Tetragonal NaCd2AlTe4 from first principles

This crystal was built from AgCd2AlTe4 (I-42m; itself a constructed crystal) by replacing Ag by Na.

PBEsol: plane-wave DFT (VASP), gave the structure
HSE06: hybrid DFT (VASP), relaxed for itself
MACE-MPA-0+D3(BJ): machine-learned potential, relaxed for itself

Computing times, on virtual CPUs of a shared Intel Xeon server
Method | k-points | One run
PBEsol (VASP) | 6×6×6 | not given
r2SCAN (GPAW) | 6×6×6 | 2.3 min on 8 CPUs
PBE0 (VASP) | 3×3×3 | not given
HSE06 (VASP) | 3×3×3 | not given
MACE-MPA-0+D3(BJ) | n/a | under 1 s on 1 CPU
One run is the wall time to compute the 8-atom cell from scratch, at fixed geometry with those k-points, plus any analysis of its bands, orbitals and charges, which differs between methods. Semilocal runs correct the energies, forces and stresses of PBE0 (VASP) and HSE06 (VASP) for a coarse k-mesh, and a single run's time leaves them out.

Spin-orbit coupling is left out of the properties listed below, though the crystal holds Te. The HSE06 k-mesh is coarse, which can put its gap about 0.05 eV off.

data_NaCd2AlTe4
_symmetry_space_group_name_H-M 'I-42m'
_symmetry_Int_Tables_number 121
_cell_length_a 6.724
_cell_length_b 6.724
_cell_length_c 12.047
_cell_angle_alpha 90
_cell_angle_beta 90
_cell_angle_gamma 90
loop_
_atom_site_label
_atom_site_fract_x
_atom_site_fract_y
_atom_site_fract_z
Al1 0 0 0.5
Na1 0 0 0
Cd1 0 0.5 0.25
Te1 0.2736 0.2736 0.1234

Band gap (eV): PBEsol gives 1.15, HSE06 gives 2.00
Formation energy (eV/atom): PBEsol gives −0.482, HSE06 gives −0.690, MACE-MPA-0+D3(BJ) gives −0.477
Volume per atom (Å³): PBEsol gives 34.04, HSE06 gives 34.83, MACE-MPA-0+D3(BJ) gives 33.84
Bulk modulus (GPa): PBEsol gives 34, MACE-MPA-0+D3(BJ) gives 22

In PBEsol the gap is direct; the valence edge is mainly Te p; the conduction edge is mainly Cd s and Te s. PBE0 typically makes a semiconductor's gap 0.5 eV too wide. The hybrid PBE0 in the program VASP disagrees on the band gap, giving 2.61 eV. r2SCAN-L in the program VASP has no result, as it failed a test of convergence.

At 0 K, PBEsol finds no imaginary vibration at the zone centre.